Relaxed crystal structures

Pt2Au3 (R-3m), relaxed in r2SCAN:
{"group": "R-3m", "cell": {"a": 2.847, "c": 35.298}, "sites": [["Pt", "6c", 0, 0, 0.3995], ["Au", "3a", 0, 0, 0], ["Au", "6c", 0, 0, 0.2008]]}

Ni3Pt2 (P-1), relaxed in r2SCAN:
{"group": "P-1", "cell": {"a": 4.533, "b": 5.306, "c": 5.814, "alpha": 103.12, "beta": 96.97, "gamma": 107.3}, "sites": [["Ni", "2i", 0.1039, 0.4534, 0.2135], ["Ni", "2i", 0.2972, 0.8349, 0.5958], ["Ni", "2i", 0.3041, 0.3597, 0.5976], ["Pt", "2i", 0.1014, 0.9562, 0.2239], ["Pt", "2i", 0.4862, 0.7415, 0.9961]]}

Ni3Pt2 (Cmmm), relaxed in r2SCAN:
{"group": "Cmmm", "cell": {"a": 18.74, "b": 3.755, "c": 3.593}, "sites": [["Ni", "2a", 0, 0, 0], ["Ni", "2c", 0.5, 0, 0.5], ["Ni", "4h", 0.0941, 0, 0.5], ["Ni", "4h", 0.3017, 0, 0.5], ["Pt", "4g", 0.1987, 0, 0], ["Pt", "4g", 0.4046, 0, 0]]}
